Relaxed structures from a DFT study of Hf on Ir's site at the 1/2⟨110⟩ edge dislocation in Ir (Fm-3m)

They can include metastable forms and reference structures, such as a clean host or a free molecule. Learned potentials proposed many of the starting structures, and made any amorphous part.

The defect in the dipole's cell (HfIr743), relaxed in PBEsol with the first 506 atoms held:
744
Lattice="42.242 0 0 0.0701 26.5451 2.3458 0 0 9.383" pbc="T T T"
Ir 19.674 1.133 0.743
Ir 2.668 1.22 0.73
Ir 16.853 1.278 0.72
Ir 5.489 1.352 0.706
Ir 8.315 1.439 0.677
Ir 11.181 1.449 0.669
Ir 14.026 1.4 0.69
Ir 28.224 7.383 0.734
Ir 30.926 7.353 0.733
Ir 33.63 7.372 0.733
Ir 36.332 7.435 0.734
Ir 25.526 7.457 0.736
Ir 39.026 7.532 0.736
Ir 22.84 7.565 0.741
Ir 41.702 7.654 0.747
Ir 39.303 0.955 0.769
Ir 42.103 1.085 0.75
Ir 20.177 7.7 0.76
Ir 2.107 7.796 0.775
Ir 17.555 7.863 0.803
Ir 4.707 7.96 0.83
Ir 7.276 8.044 0.896
Ir 9.841 8.022 0.949
Ir 12.414 8.031 0.931
Ir 14.977 8.009 0.867
Ir 6.8 3.602 1.431
Ir 9.733 3.622 1.377
Ir 12.665 3.618 1.392
Ir 37.836 3.08 1.538
Ir 21.181 3.238 1.515
Ir 40.616 3.198 1.523
Ir 1.162 3.329 1.503
Ir 18.383 3.382 1.49
Ir 3.962 3.468 1.474
Ir 15.565 3.534 1.456
Ir 26.924 9.634 1.507
Ir 29.598 9.582 1.502
Ir 32.273 9.576 1.502
Ir 34.949 9.616 1.505
Ir 24.257 9.728 1.515
Ir 37.622 9.698 1.511
Ir 40.283 9.813 1.522
Ir 0.686 9.95 1.541
Ir 21.604 9.854 1.529
Ir 40.096 16.521 1.542
Ir 18.97 10.005 1.554
Ir 3.313 10.1 1.57
Ir 5.931 10.223 1.606
Ir 13.737 10.248 1.623
Ir 16.351 10.158 1.589
Ir 8.541 10.271 1.633
Ir 11.137 10.272 1.638
Ir 0.492 16.664 1.564
Ir 19.172 16.71 1.567
Ir 3.149 16.787 1.577
Ir 16.514 16.827 1.579
Ir 5.818 16.881 1.584
Ir 8.494 16.936 1.588
Ir 11.169 16.945 1.59
Ir 13.844 16.908 1.586
Ir 8.284 5.759 2.011
Ir 11.192 5.761 1.983
Ir 14.15 5.728 2.069
Ir 17.116 5.632 2.23
Ir 5.264 5.703 2.182
Ir 30.916 5.138 2.314
Ir 25.435 5.249 2.306
Ir 28.178 5.171 2.312
Ir 33.652 5.159 2.313
Ir 36.393 5.227 2.308
Ir 39.138 5.327 2.3
Ir 22.684 5.359 2.296
Ir 41.892 5.447 2.288
Ir 19.923 5.49 2.277
Ir 2.424 5.579 2.26
Ir 36.253 11.873 2.282
Ir 38.904 11.98 2.296
Ir 41.544 12.115 2.315
Ir 20.355 12.164 2.323
Ir 1.937 12.261 2.339
Ir 41.312 18.822 2.337
Ir 40.864 25.39 2.347
Ir 1.424 25.523 2.329
Ir 4.221 25.648 2.309
Ir 18.241 25.573 2.321
Ir 7.017 25.749 2.291
Ir 15.44 25.696 2.301
Ir 9.823 25.798 2.282
Ir 12.638 25.779 2.285
Ir 17.726 12.317 2.352
Ir 4.569 12.395 2.368
Ir 15.094 12.433 2.383
Ir 7.204 12.476 2.398
Ir 9.835 12.503 2.415
Ir 12.462 12.49 2.409
Ir 1.739 18.95 2.353
Ir 17.926 18.993 2.353
Ir 4.428 19.056 2.357
Ir 7.128 19.131 2.358
Ir 15.235 19.091 2.356
Ir 9.832 19.166 2.358
Ir 12.534 19.152 2.358
Ir 6.901 1.404 3.036
Ir 12.611 1.437 3.022
Ir 9.741 1.451 3.015
Ir 37.904 0.892 3.124
Ir 40.702 1.019 3.105
Ir 1.263 1.153 3.086
Ir 18.266 1.205 3.077
Ir 4.078 1.289 3.065
Ir 15.44 1.345 3.052
Ir 26.874 7.415 3.08
Ir 29.575 7.362 3.079
Ir 32.278 7.357 3.079
Ir 34.981 7.399 3.079
Ir 24.181 7.507 3.083
Ir 37.68 7.48 3.08
Ir 21.505 7.63 3.094
Ir 40.367 7.59 3.086
Ir 0.788 7.722 3.104
Ir 18.86 7.777 3.123
Ir 3.413 7.877 3.145
Ir 40.161 14.284 3.102
Ir 0.554 14.429 3.126
Ir 19.109 14.479 3.132
Ir 3.196 14.561 3.144
Ir 16.465 14.604 3.149
Ir 0.226 21.094 3.146
Ir 2.979 21.211 3.135
Ir 5.723 21.307 3.128
Ir 13.938 21.339 3.125
Ir 16.682 21.254 3.132
Ir 8.463 21.368 3.123
Ir 11.2 21.38 3.123
Ir 16.264 7.949 3.179
Ir 5.994 8.019 3.209
Ir 13.695 8.034 3.247
Ir 5.849 14.661 3.157
Ir 8.505 14.715 3.168
Ir 11.159 14.723 3.171
Ir 13.813 14.687 3.163
Ir 8.557 8.041 3.273
Ir 11.129 8.018 3.297
Ir 8.262 3.624 3.741
Ir 11.193 3.619 3.722
Ir 19.783 3.308 3.849
Ir 2.56 3.398 3.836
Ir 5.374 3.54 3.803
Ir 16.979 3.456 3.82
Ir 14.134 3.597 3.773
Ir 28.261 9.602 3.85
Ir 30.936 9.573 3.847
Ir 33.611 9.59 3.849
Ir 36.449 3.028 3.89
Ir 39.225 3.137 3.877
Ir 22.576 3.172 3.871
Ir 42.009 3.262 3.859
Ir 25.59 9.676 3.856
Ir 36.286 9.652 3.853
Ir 22.928 9.787 3.867
Ir 38.954 9.752 3.861
Ir 20.285 9.927 3.886
Ir 41.608 9.879 3.876
Ir 2.001 10.024 3.9
Ir 17.659 10.085 3.916
Ir 4.623 10.17 3.934
Ir 41.413 16.594 3.9
Ir 1.818 16.728 3.917
Ir 4.482 16.838 3.927
Ir 17.845 16.773 3.92
Ir 7.156 16.914 3.933
Ir 9.832 16.946 3.935
Ir 12.507 16.933 3.934
Ir 15.18 16.873 3.929
Ir 40.962 23.214 3.93
Ir 1.507 23.342 3.911
Ir 18.154 23.39 3.906
Ir 4.286 23.459 3.897
Ir 7.058 23.548 3.886
Ir 15.374 23.501 3.892
Ir 9.83 23.593 3.882
Ir 12.601 23.575 3.884
Ir 15.043 10.213 3.953
Ir 7.238 10.257 3.968
Ir 9.84 10.274 3.984
Ir 12.435 10.265 3.979
Ir 9.744 5.763 4.33
Ir 6.777 5.737 4.43
Ir 12.648 5.752 4.35
Ir 15.676 5.691 4.517
Ir 24.061 5.301 4.647
Ir 37.765 5.274 4.65
Ir 21.305 5.423 4.634
Ir 40.514 5.385 4.641
Ir 1.031 5.513 4.623
Ir 3.833 5.646 4.58
Ir 18.526 5.561 4.604
Ir 37.58 11.921 4.634
Ir 5.619 25.703 4.646
Ir 14.04 25.745 4.637
Ir 8.418 25.781 4.63
Ir 11.232 25.798 4.628
Ir 29.547 5.148 4.66
Ir 32.284 5.142 4.66
Ir 26.807 5.205 4.655
Ir 35.022 5.188 4.657
Ir 40.225 12.045 4.651
Ir 21.671 12.089 4.657
Ir 0.62 12.187 4.672
Ir 19.04 12.241 4.683
Ir 3.253 12.332 4.699
Ir 5.886 12.443 4.729
Ir 16.41 12.382 4.713
Ir 13.778 12.468 4.744
Ir 0.401 18.888 4.692
Ir 3.081 19.006 4.701
Ir 16.582 19.046 4.701
Ir 5.777 19.098 4.703
Ir 13.885 19.127 4.703
Ir 8.48 19.154 4.704
Ir 11.183 19.165 4.704
Ir 39.46 25.323 4.703
Ir 19.644 25.504 4.677
Ir 42.266 25.457 4.684
Ir 2.823 25.587 4.665
Ir 16.84 25.638 4.656
Ir 8.52 12.495 4.755
Ir 11.148 12.501 4.761
Ir 19.675 1.132 5.434
Ir 42.103 1.085 5.442
Ir 2.668 1.22 5.422
Ir 16.853 1.279 5.411
Ir 5.489 1.353 5.398
Ir 8.315 1.439 5.369
Ir 11.181 1.449 5.36
Ir 14.027 1.4 5.381
Ir 28.224 7.383 5.425
Ir 30.926 7.353 5.424
Ir 33.63 7.372 5.425
Ir 36.332 7.435 5.425
Ir 25.526 7.457 5.427
Ir 39.026 7.532 5.428
Ir 22.84 7.565 5.433
Ir 41.702 7.653 5.439
Ir 38.845 14.211 5.434
Ir 39.303 0.955 5.46
Ir 20.177 7.7 5.451
Ir 2.107 7.796 5.467
Ir 17.555 7.863 5.494
Ir 4.706 7.96 5.521
Ir 20.427 14.406 5.467
Ir 41.478 14.357 5.46
Ir 1.874 14.498 5.481
Ir 17.789 14.546 5.487
Ir 4.521 14.617 5.497
Ir 7.177 14.694 5.509
Ir 9.832 14.725 5.517
Ir 12.485 14.711 5.514
Ir 15.139 14.652 5.502
Ir 41.089 21.03 5.501
Ir 1.604 21.155 5.486
Ir 18.057 21.2 5.483
Ir 4.352 21.263 5.477
Ir 7.094 21.343 5.471
Ir 15.309 21.3 5.474
Ir 9.832 21.38 5.468
Ir 12.568 21.366 5.469
Ir 7.276 8.044 5.588
Ir 9.841 8.022 5.641
Ir 12.414 8.031 5.622
Ir 14.977 8.009 5.559
Ir 15.564 3.534 6.148
Ir 6.8 3.602 6.122
Ir 9.733 3.622 6.068
Ir 12.665 3.618 6.084
Ir 37.836 3.08 6.229
Ir 21.181 3.238 6.207
Ir 40.616 3.198 6.214
Ir 1.162 3.329 6.194
Ir 18.384 3.381 6.181
Ir 3.962 3.468 6.166
Ir 26.924 9.634 6.198
Ir 29.598 9.582 6.194
Ir 32.273 9.576 6.193
Ir 34.949 9.616 6.197
Ir 24.257 9.728 6.206
Ir 37.622 9.698 6.203
Ir 40.283 9.813 6.213
Ir 0.686 9.95 6.232
Ir 21.604 9.854 6.221
Ir 18.97 10.005 6.245
Ir 40.096 16.521 6.234
Ir 2.897 23.403 6.249
Ir 16.763 23.449 6.244
Ir 5.673 23.508 6.236
Ir 13.988 23.544 6.232
Ir 8.444 23.577 6.229
Ir 11.215 23.592 6.228
Ir 3.313 10.1 6.262
Ir 5.931 10.223 6.298
Ir 13.737 10.248 6.314
Ir 16.351 10.158 6.28
Ir 8.541 10.271 6.324
Ir 11.137 10.272 6.33
Ir 0.492 16.664 6.256
Ir 19.172 16.71 6.259
Ir 3.149 16.787 6.269
Ir 16.514 16.827 6.271
Ir 5.818 16.881 6.276
Ir 8.494 16.936 6.28
Ir 11.169 16.945 6.281
Ir 13.844 16.908 6.277
Ir 0.115 23.28 6.266
Ir 8.284 5.759 6.702
Ir 11.192 5.761 6.675
Ir 14.15 5.728 6.76
Ir 17.116 5.632 6.922
Ir 5.264 5.703 6.873
Ir 30.916 5.138 7.006
Ir 25.435 5.249 6.998
Ir 28.178 5.17 7.004
Ir 33.652 5.159 7.005
Ir 36.393 5.227 7
Ir 39.138 5.327 6.992
Ir 22.684 5.359 6.987
Ir 41.892 5.447 6.98
Ir 19.923 5.49 6.968
Ir 2.424 5.579 6.952
Ir 36.253 11.873 6.973
Ir 38.904 11.98 6.988
Ir 41.544 12.115 7.006
Ir 20.355 12.164 7.015
Ir 1.936 12.261 7.031
Ir 17.726 12.317 7.043
Ir 41.312 18.822 7.029
Ir 1.739 18.95 7.044
Ir 17.926 18.993 7.044
Ir 4.428 19.056 7.048
Ir 7.128 19.131 7.049
Ir 15.235 19.091 7.048
Ir 9.832 19.166 7.05
Ir 12.534 19.152 7.049
Ir 40.864 25.39 7.039
Ir 1.424 25.523 7.02
Ir 4.221 25.648 7.001
Ir 18.241 25.573 7.013
Ir 7.017 25.749 6.983
Ir 15.441 25.696 6.992
Ir 9.823 25.798 6.973
Ir 12.638 25.779 6.977
Ir 4.569 12.395 7.059
Ir 15.094 12.433 7.075
Ir 7.204 12.476 7.089
Ir 9.835 12.503 7.106
Ir 12.462 12.49 7.101
Ir 15.44 1.345 7.743
Ir 6.901 1.405 7.728
Ir 12.611 1.437 7.714
Ir 9.741 1.451 7.706
Ir 37.904 0.892 7.816
Ir 40.702 1.019 7.797
Ir 1.264 1.153 7.778
Ir 18.266 1.205 7.769
Ir 4.078 1.289 7.756
Ir 26.874 7.415 7.772
Ir 29.575 7.362 7.77
Ir 32.278 7.357 7.77
Ir 34.981 7.399 7.771
Ir 24.181 7.507 7.775
Ir 37.68 7.48 7.772
Ir 21.505 7.63 7.786
Ir 40.367 7.59 7.777
Ir 0.788 7.722 7.796
Ir 18.86 7.777 7.815
Ir 3.413 7.877 7.837
Ir 40.161 14.284 7.794
Ir 0.554 14.429 7.817
Ir 19.109 14.479 7.824
Ir 3.196 14.561 7.835
Ir 16.465 14.604 7.841
Ir 5.849 14.661 7.849
Ir 0.226 21.094 7.838
Ir 2.979 21.211 7.827
Ir 5.723 21.307 7.819
Ir 13.938 21.339 7.817
Ir 16.682 21.254 7.824
Ir 8.463 21.368 7.815
Ir 11.2 21.38 7.814
Ir 16.264 7.949 7.87
Ir 5.994 8.019 7.9
Ir 13.695 8.034 7.938
Ir 8.505 14.715 7.86
Ir 11.159 14.723 7.863
Ir 13.813 14.687 7.855
Ir 8.558 8.041 7.964
Ir 11.129 8.018 7.988
Ir 8.262 3.625 8.433
Ir 11.194 3.619 8.413
Ir 19.783 3.308 8.541
Ir 2.56 3.398 8.527
Ir 5.374 3.54 8.494
Ir 16.979 3.456 8.511
Ir 14.134 3.597 8.465
Ir 28.261 9.602 8.542
Ir 30.935 9.573 8.539
Ir 33.611 9.59 8.54
Ir 25.59 9.676 8.547
Ir 36.286 9.652 8.545
Ir 36.449 3.028 8.582
Ir 39.225 3.137 8.568
Ir 22.576 3.172 8.562
Ir 42.009 3.262 8.551
Ir 22.928 9.787 8.558
Ir 38.954 9.752 8.553
Ir 20.285 9.927 8.577
Ir 41.608 9.879 8.567
Ir 2.001 10.024 8.591
Ir 17.659 10.085 8.608
Ir 4.623 10.17 8.625
Ir 15.043 10.213 8.644
Ir 41.413 16.594 8.592
Ir 1.818 16.728 8.609
Ir 4.482 16.838 8.619
Ir 17.845 16.773 8.612
Ir 7.156 16.914 8.624
Ir 9.832 16.946 8.627
Ir 12.507 16.933 8.625
Ir 15.18 16.873 8.62
Ir 40.962 23.214 8.622
Ir 1.507 23.342 8.603
Ir 18.154 23.39 8.598
Ir 4.286 23.459 8.588
Ir 7.058 23.548 8.577
Ir 15.374 23.501 8.583
Ir 9.83 23.593 8.574
Ir 12.601 23.575 8.575
Ir 7.238 10.257 8.659
Ir 9.84 10.274 8.675
Ir 12.435 10.265 8.671
Ir 9.744 5.764 9.022
Ir 12.648 5.752 9.041
Ir 6.776 5.737 9.122
Ir 15.676 5.691 9.209
Ir 26.807 5.205 9.347
Ir 35.022 5.188 9.348
Ir 24.061 5.301 9.339
Ir 37.765 5.274 9.342
Ir 21.305 5.423 9.326
Ir 40.515 5.385 9.332
Ir 1.031 5.513 9.315
Ir 3.833 5.646 9.271
Ir 18.526 5.561 9.295
Ir 37.58 11.921 9.326
Ir 40.225 12.045 9.342
Ir 21.671 12.089 9.349
Ir 16.84 25.638 9.348
Ir 5.619 25.703 9.337
Ir 14.04 25.745 9.329
Ir 8.418 25.781 9.322
Ir 11.232 25.798 9.319
Ir 29.547 5.148 9.351
Ir 32.284 5.142 9.352
Ir 0.62 12.187 9.363
Ir 19.04 12.241 9.374
Ir 3.253 12.332 9.39
Ir 5.886 12.443 9.421
Ir 16.41 12.382 9.404
Ir 8.52 12.495 9.446
Ir 13.777 12.468 9.436
Ir 0.401 18.888 9.384
Ir 3.081 19.006 9.393
Ir 16.582 19.046 9.392
Ir 5.777 19.098 9.395
Ir 13.885 19.127 9.395
Ir 8.48 19.154 9.395
Ir 11.183 19.165 9.395
Ir 39.46 25.323 9.395
Ir 19.644 25.504 9.369
Ir 42.266 25.457 9.375
Ir 2.823 25.587 9.356
Ir 11.148 12.501 9.452
Ir 38.845 14.211 10.126
Ir 20.427 14.406 10.159
Ir 41.478 14.357 10.152
Ir 1.874 14.498 10.172
Ir 17.789 14.546 10.179
Ir 4.521 14.617 10.188
Ir 7.177 14.694 10.201
Ir 9.832 14.725 10.209
Ir 12.485 14.711 10.206
Ir 15.139 14.652 10.194
Ir 41.089 21.03 10.192
Ir 1.604 21.155 10.178
Ir 18.057 21.2 10.175
Ir 4.352 21.263 10.168
Ir 7.094 21.343 10.162
Ir 15.309 21.3 10.166
Ir 9.832 21.38 10.16
Ir 12.568 21.366 10.161
Ir 2.897 23.403 10.941
Ir 16.763 23.449 10.936
Ir 5.673 23.508 10.928
Ir 13.988 23.544 10.924
Ir 8.444 23.577 10.92
Ir 11.215 23.592 10.92
Ir 0.115 23.28 10.957
Ir 30.894 0.713 0.8
Ir 33.705 0.745 0.798
Ir 28.088 0.758 0.792
Ir 36.51 0.838 0.787
Ir 25.286 0.862 0.777
Ir 22.478 0.997 0.761
Ir 26.747 3.003 1.544
Ir 35.059 2.981 1.546
Ir 23.972 3.107 1.531
Ir 29.661 16.25 1.464
Ir 32.252 16.237 1.458
Ir 27.054 16.279 1.485
Ir 34.858 16.27 1.477
Ir 24.439 16.415 1.523
Ir 37.473 16.373 1.511
Ir 29.521 2.931 1.552
Ir 32.291 2.929 1.552
Ir 21.815 16.569 1.551
Ir 30.969 18.522 2.144
Ir 28.378 18.431 2.236
Ir 33.528 18.466 2.173
Ir 36.093 18.519 2.244
Ir 28.288 11.819 2.274
Ir 30.943 11.79 2.268
Ir 33.598 11.808 2.272
Ir 25.634 11.897 2.288
Ir 22.989 12.018 2.302
Ir 25.835 18.554 2.256
Ir 23.241 18.724 2.317
Ir 38.68 18.672 2.302
Ir 20.597 18.866 2.342
Ir 21.041 25.439 2.34
Ir 29.522 25.062 2.411
Ir 32.433 25.089 2.414
Ir 35.238 25.137 2.393
Ir 26.65 25.182 2.383
Ir 23.853 25.298 2.359
Ir 38.059 25.259 2.369
Ir 29.637 14.015 3.029
Ir 32.264 14.012 3.028
Ir 34.896 14.051 3.046
Ir 29.487 0.718 3.144
Ir 26.685 0.805 3.133
Ir 35.112 0.789 3.14
Ir 23.882 0.927 3.116
Ir 21.077 1.065 3.099
Ir 27.002 14.066 3.056
Ir 37.53 14.145 3.075
Ir 24.371 14.182 3.085
Ir 21.742 14.331 3.111
Ir 19.427 21.14 3.142
Ir 32.305 0.727 3.151
Ir 36.886 20.836 3.234
Ir 24.942 20.865 3.174
Ir 22.173 21.01 3.158
Ir 39.706 20.964 3.167
Ir 33.912 20.766 3.381
Ir 28.046 20.758 3.466
Ir 30.972 20.752 3.484
Ir 28.362 16.229 3.834
Ir 30.954 16.238 3.807
Ir 33.554 16.245 3.81
Ir 36.165 16.312 3.84
Ir 30.903 2.924 3.896
Ir 28.135 2.963 3.893
Ir 33.676 2.952 3.897
Ir 25.36 3.052 3.884
Ir 25.746 16.34 3.851
Ir 38.783 16.447 3.873
Ir 23.129 16.494 3.885
Ir 20.497 16.643 3.907
Ir 23.729 23.123 3.943
Ir 20.934 23.263 3.922
Ir 26.549 22.948 3.962
Ir 32.438 22.893 4.028
Ir 35.347 22.944 3.99
Ir 38.171 23.077 3.956
Ir 29.506 22.889 4.052
Ir 29.678 18.503 4.504
Ir 32.248 18.476 4.495
Ir 29.616 11.797 4.616
Ir 32.271 11.792 4.614
Ir 34.926 11.833 4.622
Ir 26.96 11.851 4.627
Ir 24.31 11.953 4.64
Ir 27.121 18.482 4.574
Ir 34.81 18.476 4.555
Ir 24.553 18.648 4.643
Ir 37.382 18.588 4.62
Ir 21.927 18.798 4.678
Ir 39.99 18.751 4.669
Ir 19.267 18.933 4.696
Ir 28.093 25.093 4.727
Ir 25.27 25.218 4.716
Ir 36.647 25.192 4.723
Ir 22.445 25.369 4.694
Ir 30.976 25.062 4.754
Ir 33.824 25.095 4.754
Ir 28.32 14.033 5.388
Ir 30.951 14.008 5.37
Ir 33.58 14.024 5.379
Ir 25.687 14.117 5.416
Ir 36.213 14.09 5.406
Ir 23.058 14.258 5.444
Ir 30.891 0.711 5.492
Ir 28.087 0.755 5.485
Ir 33.711 0.751 5.494
Ir 36.509 0.839 5.479
Ir 25.286 0.862 5.469
Ir 22.481 0.996 5.452
Ir 26.281 20.785 5.548
Ir 23.552 20.943 5.523
Ir 38.302 20.898 5.535
Ir 20.8 21.077 5.492
Ir 35.399 20.797 5.661
Ir 29.55 20.769 5.823
Ir 32.517 20.751 5.769
Ir 29.52 2.935 6.242
Ir 32.287 2.928 6.242
Ir 26.749 3.002 6.235
Ir 35.063 2.987 6.24
Ir 23.969 3.111 6.223
Ir 29.663 16.238 6.159
Ir 32.255 16.237 6.152
Ir 27.053 16.288 6.183
Ir 34.86 16.268 6.167
Ir 24.44 16.417 6.215
Ir 37.474 16.373 6.202
Ir 21.816 16.57 6.243
Ir 27.946 22.873 6.327
Ir 36.761 23.008 6.316
Ir 25.133 23.055 6.311
Ir 39.57 23.146 6.287
Ir 22.329 23.194 6.278
Ir 19.541 23.328 6.259
Ir 31.023 22.881 6.407
Ir 33.907 22.92 6.37
Ir 30.969 18.496 6.828
Ir 28.405 18.47 6.872
Ir 33.533 18.459 6.875
Ir 36.094 18.518 6.935
Ir 28.287 11.818 6.966
Ir 30.943 11.79 6.958
Ir 33.598 11.808 6.963
Ir 25.634 11.897 6.978
Ir 22.989 12.02 6.994
Ir 25.844 18.553 6.965
Ir 23.243 18.721 7.01
Ir 38.68 18.673 6.994
Ir 20.6 18.868 7.035
Ir 21.043 25.438 7.031
Ir 29.522 25.071 7.062
Ir 32.403 25.075 7.112
Ir 35.24 25.142 7.084
Ir 26.69 25.152 7.07
Ir 23.849 25.3 7.05
Ir 38.054 25.256 7.058
Ir 29.635 14.01 7.722
Ir 32.266 14.01 7.719
Ir 34.897 14.05 7.737
Ir 27.002 14.066 7.746
Ir 29.489 0.722 7.836
Ir 32.297 0.72 7.835
Ir 26.688 0.805 7.819
Ir 35.112 0.789 7.832
Ir 23.881 0.929 7.806
Ir 21.077 1.065 7.789
Ir 37.53 14.145 7.767
Ir 24.372 14.184 7.776
Ir 21.743 14.333 7.803
Ir 22.176 21.008 7.844
Ir 19.424 21.139 7.832
Ir 36.893 20.835 7.912
Ir 24.996 20.877 7.899
Ir 39.706 20.964 7.86
Ir 27.864 20.763 7.99
Ir 31.036 20.745 8.128
Ir 33.896 20.767 8.092
Ir 28.356 16.243 8.511
Ir 30.966 16.2 8.499
Ir 33.557 16.245 8.503
Ir 25.748 16.344 8.546
Ir 36.166 16.312 8.531
Ir 30.905 2.923 8.589
Ir 28.135 2.961 8.586
Ir 33.675 2.951 8.587
Ir 25.359 3.054 8.575
Ir 38.784 16.447 8.564
Ir 23.13 16.494 8.576
Ir 20.497 16.642 8.598
Ir 23.727 23.12 8.637
Ir 38.17 23.079 8.646
Ir 20.935 23.262 8.614
Ir 29.444 22.856 8.685
Ir 35.351 22.943 8.684
Ir 26.569 22.972 8.677
Ir 32.43 22.895 8.763
Ir 29.695 18.451 9.144
Ir 32.244 18.475 9.194
Ir 34.81 18.474 9.248
Ir 29.615 11.798 9.307
Ir 32.271 11.791 9.305
Ir 34.926 11.835 9.314
Ir 26.96 11.853 9.318
Ir 24.309 11.952 9.331
Ir 27.14 18.498 9.283
Ir 24.552 18.643 9.332
Ir 37.381 18.591 9.313
Ir 39.99 18.75 9.36
Ir 21.928 18.798 9.37
Ir 19.266 18.932 9.386
Ir 30.94 25.046 9.443
Ir 28.111 25.091 9.432
Ir 33.829 25.095 9.442
Ir 25.264 25.225 9.404
Ir 36.648 25.192 9.417
Ir 22.447 25.368 9.387
Ir 28.32 14.038 10.079
Ir 30.951 14.005 10.067
Ir 33.58 14.023 10.072
Ir 25.685 14.113 10.107
Ir 36.213 14.091 10.098
Ir 23.057 14.257 10.136
Ir 23.539 20.937 10.203
Ir 38.302 20.9 10.228
Ir 20.799 21.077 10.183
Ir 26.412 20.814 10.301
Ir 35.466 20.788 10.325
Hf 29.437 20.716 10.453
Ir 32.438 20.75 10.474
Ir 25.132 23.043 10.991
Ir 36.765 23.013 11.012
Ir 39.569 23.147 10.978
Ir 22.331 23.196 10.97
Ir 19.541 23.328 10.951
Ir 27.978 22.916 11.051
Ir 30.957 22.891 11.084
Ir 33.919 22.893 11.053
